Relaxed structures from a DFT study of P2 adsorbed on Al/Ni-terminated NiAl(110)

They can include metastable forms and reference structures, such as a clean host or a free molecule. Learned potentials proposed many of the starting structures, and made any amorphous part.

A slab (Al32Ni32P2), relaxed in rev-vdW-DF2 with the first 32 atoms held:
66
Lattice="9.9787 0 0 -3.3262 9.408 0 0 0 20" pbc="T T F"
Ni 0 0 6
Al 2.495 0 6
Ni 4.989 0 6
Al 7.484 0 6
Al -0.832 2.352 6
Ni 1.663 2.352 6
Al 4.158 2.352 6
Ni 6.652 2.352 6
Ni -1.663 4.704 6
Al 0.832 4.704 6
Ni 3.326 4.704 6
Al 5.821 4.704 6
Al -2.495 7.056 6
Ni 0 7.056 6
Al 2.495 7.056 6
Ni 4.989 7.056 6
Al 0.832 1.176 8.037
Ni 3.326 1.176 8.037
Al 5.821 1.176 8.037
Ni 8.316 1.176 8.037
Ni 0 3.528 8.037
Al 2.495 3.528 8.037
Ni 4.989 3.528 8.037
Al 7.484 3.528 8.037
Al -0.832 5.88 8.037
Ni 1.663 5.88 8.037
Al 4.158 5.88 8.037
Ni 6.653 5.88 8.037
Ni -1.663 8.232 8.037
Al 0.832 8.232 8.037
Ni 3.326 8.232 8.037
Al 5.821 8.232 8.037
Al 7.475 0.01 10.046
Ni 9.964 0.01 10.029
Ni 1.658 2.359 10.046
Al 9.135 2.357 10.046
Ni -1.658 4.697 10.046
Al 0.845 4.699 10.046
Ni 0.015 7.045 10.029
Al 2.504 7.045 10.046
Al -2.486 7.068 10.018
Ni 4.982 7.059 10.046
Al -0.84 9.396 10.018
Ni 1.671 9.405 10.046
Al 4.146 2.335 10.082
Ni 6.634 2.365 10.082
Ni 3.346 4.69 10.082
Al 5.833 4.721 10.082
Ni -1.662 8.231 11.944
Ni 3.235 1.044 12.028
Ni 8.298 1.188 11.975
Ni 0.001 3.527 11.963
Ni 1.682 5.867 11.975
Ni 6.747 6.01 12.028
Ni 3.327 8.232 11.963
Ni 4.992 3.527 12.08
Al 5.826 1.137 12.225
Al 0.794 1.172 12.156
Al 2.458 3.518 12.225
Al 7.523 3.536 12.225
Al -0.792 5.883 12.156
Al 4.154 5.918 12.225
Al 0.842 8.194 12.155
Al 5.812 8.268 12.156
P 4.074 2.233 13.7
P 5.906 4.823 13.701

A slab (Al32Ni32P2), relaxed in rev-vdW-DF2 with the first 32 atoms held:
66
Lattice="9.9787 0 0 -3.3262 9.408 0 0 0 20" pbc="T T F"
Ni 0 0 6
Al 2.495 0 6
Ni 4.989 0 6
Al 7.484 0 6
Al -0.832 2.352 6
Ni 1.663 2.352 6
Al 4.158 2.352 6
Ni 6.652 2.352 6
Ni -1.663 4.704 6
Al 0.832 4.704 6
Ni 3.326 4.704 6
Al 5.821 4.704 6
Al -2.495 7.056 6
Ni 0 7.056 6
Al 2.495 7.056 6
Ni 4.989 7.056 6
Al 0.832 1.176 8.037
Ni 3.326 1.176 8.037
Al 5.821 1.176 8.037
Ni 8.316 1.176 8.037
Ni 0 3.528 8.037
Al 2.495 3.528 8.037
Ni 4.989 3.528 8.037
Al 7.484 3.528 8.037
Al -0.832 5.88 8.037
Ni 1.663 5.88 8.037
Al 4.158 5.88 8.037
Ni 6.653 5.88 8.037
Ni -1.663 8.232 8.037
Al 0.832 8.232 8.037
Ni 3.326 8.232 8.037
Al 5.821 8.232 8.037
Al 7.498 0.003 10.037
Al -0.821 2.331 10.04
Ni 6.664 2.348 10.018
Al 4.173 2.369 10.034
Ni 3.333 4.715 10.015
Al 5.821 4.7 10.034
Ni 8.317 4.68 10.024
Ni 4.973 7.049 10.019
Ni 4.988 0 10.058
Ni 1.68 2.328 10.069
Al 0.838 4.706 10.052
Al 7.488 7.038 10.062
Ni 0.013 7.078 10.055
Al 2.492 7.051 10.051
Ni -3.285 9.373 10.091
Al -0.825 9.398 10.136
Ni 8.309 1.178 11.971
Ni -0.002 3.508 11.96
Ni 5.009 3.557 11.966
Ni 6.591 5.828 11.966
Ni 1.659 5.885 11.987
Ni 3.334 8.252 11.951
Ni 3.477 1.3 12.061
Al 2.498 3.569 12.144
Al -0.857 5.816 12.097
Ni -1.846 8.117 12.142
Al 0.772 1.188 12.164
Al 5.885 1.205 12.176
Al 7.483 3.518 12.176
Al 4.137 5.88 12.171
Al 5.736 8.21 12.158
Al 0.904 8.263 12.187
P 2.479 0.181 13.681
P -0.551 7.414 13.977

A slab (Al32Ni32P2), relaxed in rev-vdW-DF2 with the first 32 atoms held:
66
Lattice="9.9787 0 0 -3.3262 9.408 0 0 0 20" pbc="T T F"
Ni 0 0 6
Al 2.495 0 6
Ni 4.989 0 6
Al 7.484 0 6
Al -0.832 2.352 6
Ni 1.663 2.352 6
Al 4.158 2.352 6
Ni 6.652 2.352 6
Ni -1.663 4.704 6
Al 0.832 4.704 6
Ni 3.326 4.704 6
Al 5.821 4.704 6
Al -2.495 7.056 6
Ni 0 7.056 6
Al 2.495 7.056 6
Ni 4.989 7.056 6
Al 0.832 1.176 8.037
Ni 3.326 1.176 8.037
Al 5.821 1.176 8.037
Ni 8.316 1.176 8.037
Ni 0 3.528 8.037
Al 2.495 3.528 8.037
Ni 4.989 3.528 8.037
Al 7.484 3.528 8.037
Al -0.832 5.88 8.037
Ni 1.663 5.88 8.037
Al 4.158 5.88 8.037
Ni 6.653 5.88 8.037
Ni -1.663 8.232 8.037
Al 0.832 8.232 8.037
Ni 3.326 8.232 8.037
Al 5.821 8.232 8.037
Ni 0.007 0.012 10.023
Ni 5.01 0.003 10.045
Ni 6.638 2.343 10.026
Al 4.144 2.36 10.045
Ni -1.663 4.704 10.031
Al 0.834 4.722 10.041
Ni 3.314 4.711 10.036
Al 5.809 4.679 10.024
Ni 4.998 7.028 10.014
Ni 1.657 2.348 10.059
Al 9.136 2.346 10.076
Al -2.47 7.053 10.054
Ni -0.002 7.087 10.067
Al 2.51 7.079 10.094
Al -0.838 9.407 10.091
Al 4.165 9.401 10.064
Ni 6.636 5.776 11.917
Ni 3.334 1.221 11.977
Ni 8.166 1.219 12.044
Ni 4.969 3.541 11.979
Ni 0.011 3.589 11.958
Ni 1.662 5.88 11.982
Al 5.865 8.102 11.987
Ni -1.664 8.214 12.105
Ni 3.413 8.288 12.145
Al 5.748 1.227 12.162
Al 0.801 1.265 12.18
Al 7.478 3.531 12.172
Al 2.488 3.551 12.191
Al -0.827 5.88 12.158
Al 4.149 5.866 12.163
Al 0.86 8.245 12.166
P 4.728 9.256 13.799
P -2.905 9.005 13.904

A slab (Al32Ni32P2), relaxed in rev-vdW-DF2 with the first 32 atoms held:
66
Lattice="9.9787 0 0 -3.3262 9.408 0 0 0 20" pbc="T T F"
Ni 0 0 6
Al 2.495 0 6
Ni 4.989 0 6
Al 7.484 0 6
Al -0.832 2.352 6
Ni 1.663 2.352 6
Al 4.158 2.352 6
Ni 6.652 2.352 6
Ni -1.663 4.704 6
Al 0.832 4.704 6
Ni 3.326 4.704 6
Al 5.821 4.704 6
Al -2.495 7.056 6
Ni 0 7.056 6
Al 2.495 7.056 6
Ni 4.989 7.056 6
Al 0.832 1.176 8.037
Ni 3.326 1.176 8.037
Al 5.821 1.176 8.037
Ni 8.316 1.176 8.037
Ni 0 3.528 8.037
Al 2.495 3.528 8.037
Ni 4.989 3.528 8.037
Al 7.484 3.528 8.037
Al -0.832 5.88 8.037
Ni 1.663 5.88 8.037
Al 4.158 5.88 8.037
Ni 6.653 5.88 8.037
Ni -1.663 8.232 8.037
Al 0.832 8.232 8.037
Ni 3.326 8.232 8.037
Al 5.821 8.232 8.037
Ni 0 0 10.041
Ni 4.989 0 10.031
Al 4.165 2.362 10.048
Ni -1.663 4.704 10.031
Al 0.838 4.713 10.048
Ni 3.326 4.704 10.036
Al 5.814 4.695 10.048
Al 2.488 7.046 10.048
Al 2.495 0.003 10.053
Ni 1.66 2.347 10.063
Ni 6.676 2.335 10.071
Al -0.829 2.353 10.053
Ni -0.024 7.073 10.071
Ni 4.993 7.061 10.063
Al 7.482 7.055 10.053
Al 4.157 9.406 10.053
Ni 3.348 1.202 11.963
Ni 8.265 1.212 12.021
Ni 4.977 3.537 11.989
Ni 0.017 3.557 11.963
Ni 1.675 5.871 11.989
Ni 6.635 5.851 11.963
Ni -1.612 8.196 12.021
Ni 3.304 8.206 11.963
Al 0.849 1.2 12.146
Al 5.783 1.184 12.149
Al 7.464 3.561 12.149
Al -0.812 5.847 12.149
Al 0.869 8.224 12.149
Al 5.803 8.208 12.146
Al 2.5 3.536 12.196
Al 4.152 5.872 12.196
P 9.089 0.631 13.974
P -2.437 8.777 13.974
